Computed properties of Mg2Sb3As (Cm)

Mg2Sb3As was modelled from MgP2 (Cmce; itself a constructed crystal) by replacing P by Sb, then replacing 25% of the Sb by As in an ordered pattern.

We optimised the atoms and lattice with plane-wave r2SCAN in VASP, keeping the symmetry. For comparison we relaxed it with PBEsol (VASP) and the machine-learned potential PET-OMAD-S.

Computing times, on virtual CPUs of a shared Intel Xeon server
Method | k-points | One run
r2SCAN (VASP) | 6×6×3 | not given
r2SCAN (GPAW) | 6×6×3 | 48 min on 8 CPUs
PBEsol (VASP) | 6×6×3 | not given
HSE06 (VASP) | 6×6×4 | not given
PET-OMAD-S | n/a | under 1 s on 1 CPU
One run is the wall time to compute the 18-atom cell from scratch, at fixed geometry with those k-points, plus any analysis of its bands, orbitals and charges, which differs between methods. HSE06 (VASP) takes its exact exchange from every second k-point along each axis.

data_Mg2Sb3As
_symmetry_space_group_name_H-M 'Cm'
_symmetry_Int_Tables_number 8
_cell_length_a 8.879
_cell_length_b 8.652
_cell_length_c 12.638
_cell_angle_alpha 90
_cell_angle_beta 90.59
_cell_angle_gamma 90
loop_
_atom_site_label
_atom_site_fract_x
_atom_site_fract_y
_atom_site_fract_z
Mg1 0.5005 0 0.4986
Mg2 0.9849 0 0.0081
Mg3 0.2865 0 0.1604
Mg4 0.7108 0 0.8286
Mg5 0.2078 0 0.6415
Mg6 0.7911 0 0.3481
Sb1 0.2524 0 0.8799
As1 0.7454 0 0.1334
As2 0.2455 0 0.3816
As3 0.7542 0 0.6159
Sb2 0.4668 0.2378 0.8594
Sb3 0.045 0.2745 0.1426
Sb4 0.0467 0.2266 0.3643
Sb5 0.4519 0.2731 0.6357

Property | r2SCAN | PBEsol | PET-OMAD-S
Formation energy (eV/atom) | −0.227 | −0.157 | −0.178
Volume per atom (Å³) | 26.97 | 26.27 | 26.18
Bulk modulus (GPa) | n/a | n/a | 44

It has no band gap in r2SCAN.

At 0 K, PET-OMAD-S finds a vibration that is very soft or unstable. Its r2SCAN energy of mixing from MgSb2 and MgAs2 in the Cmce structure is +8 meV/atom.